Relaxed crystal structures

Er2S3 (Pnma), relaxed in HSE06:
{"group": "Pnma", "cell": {"a": 10.501, "b": 3.817, "c": 10.391}, "sites": [["Er", "4c", 0.0103, 0.25, 0.187], ["Er", "4c", 0.1918, 0.25, 0.5041], ["S", "4c", 0.1186, 0.25, 0.9447], ["S", "4c", 0.2732, 0.25, 0.1944], ["S", "4c", 0.454, 0.25, 0.8733]]}

PrEr3S6 (P21/m), relaxed in HSE06:
{"group": "P2_1/m", "cell": {"a": 10.995, "b": 3.964, "c": 11.264, "beta": 108.78}, "sites": [["Pr", "2e", 0.0499, 0.25, 0.1955], ["Er", "2e", 0.1616, 0.25, 0.5873], ["Er", "2e", 0.4425, 0.25, 0.3325], ["Er", "2e", 0.68, 0.25, 0.002], ["S", "2e", 0.1196, 0.25, 0.9634], ["S", "2e", 0.3944, 0.25, 0.5577], ["S", "2e", 0.4772, 0.25, 0.1108], ["S", "2e", 0.7329, 0.25, 0.7717], ["S", "2e", 0.8028, 0.25, 0.2516], ["S", "2e", 0.9182, 0.25, 0.5926]]}

Er3ScS6 (P21/m), relaxed in HSE06:
{"group": "P2_1/m", "cell": {"a": 10.71, "b": 3.835, "c": 11.053, "beta": 108.36}, "sites": [["Er", "2e", 0.0461, 0.25, 0.1958], ["Er", "2e", 0.4371, 0.25, 0.3337], ["Er", "2e", 0.6843, 0.25, 0.008], ["Sc", "2e", 0.1547, 0.25, 0.5826], ["S", "2e", 0.1105, 0.25, 0.9598], ["S", "2e", 0.3881, 0.25, 0.5609], ["S", "2e", 0.4783, 0.25, 0.113], ["S", "2e", 0.7455, 0.25, 0.7762], ["S", "2e", 0.8105, 0.25, 0.2611], ["S", "2e", 0.9198, 0.25, 0.592]]}

Er3GaS6 (Cmc21), relaxed in HSE06:
{"group": "Cmc2_1", "cell": {"a": 10.57, "b": 13.166, "c": 6.396}, "sites": [["Er", "4a", 0, 0.0978, 0], ["Er", "8b", 0.1851, 0.4003, 0.088], ["Ga", "4a", 0, 0.2991, 0.6244], ["S", "4a", 0, 0.2833, 0.2722], ["S", "4a", 0, 0.4596, 0.7714], ["S", "8b", 0.1656, 0.2322, 0.8058], ["S", "8b", 0.1627, 0.0301, 0.2927]]}

Er2O2Se (P-3m1), relaxed in HSE06:
{"group": "P-3m1", "cell": {"a": 3.778, "c": 6.729}, "sites": [["Er", "2d", "1/3", "2/3", 0.2922], ["O", "2d", "1/3", "2/3", 0.6253], ["Se", "1a", 0, 0, 0]]}

Er2O2S (P-3m1), relaxed in HSE06:
{"group": "P-3m1", "cell": {"a": 3.739, "c": 6.522}, "sites": [["Er", "2d", "1/3", "2/3", 0.2839], ["O", "2d", "1/3", "2/3", 0.6291], ["S", "1a", 0, 0, 0]]}

ErGaO3 (P63cm), relaxed in HSE06:
{"group": "P6_3cm", "cell": {"a": 5.995, "c": 11.567}, "sites": [["Er", "2a", 0, 0, 0], ["Er", "4b", "1/3", "2/3", 0.0415], ["Ga", "6c", 0.3342, 0, 0.2745], ["O", "2a", 0, 0, 0.2971], ["O", "4b", "1/3", "2/3", 0.2556], ["O", "6c", 0.3067, 0, 0.1115], ["O", "6c", 0.3596, 0, 0.4364]]}

LaErO3 (Pnma), relaxed in HSE06:
{"group": "Pnma", "cell": {"a": 6.034, "b": 8.446, "c": 5.835}, "sites": [["La", "4c", 0.0489, 0.25, 0.4841], ["Er", "4a", 0, 0, 0], ["O", "4c", 0.4438, 0.25, 0.6262], ["O", "8d", 0.1955, 0.5675, 0.6939]]}

ErAlO3 (Pnma), relaxed in HSE06:
{"group": "Pnma", "cell": {"a": 5.322, "b": 7.32, "c": 5.121}, "sites": [["Er", "4c", 0.0599, 0.25, 0.4852], ["Al", "4a", 0, 0, 0], ["O", "4c", 0.4739, 0.25, 0.5917], ["O", "8d", 0.2029, 0.548, 0.7021]]}

ErBO3 (C2/c), relaxed in HSE06:
{"group": "C2/c", "cell": {"a": 11.21, "b": 6.483, "c": 9.47, "beta": 112.84}, "sites": [["Er", "4c", 0.25, 0.25, 0], ["Er", "8f", 0.0855, 0.2442, 0.4994], ["B", "4e", 0, 0.8244, 0.25], ["B", "8f", 0.1201, 0.4621, 0.2469], ["O", "4e", 0, 0.3645, 0.25], ["O", "8f", 0.0487, 0.0661, 0.893], ["O", "8f", 0.1087, 0.3081, 0.7481], ["O", "8f", 0.1254, 0.4081, 0.1016], ["O", "8f", 0.2229, 0.4072, 0.3895]]}
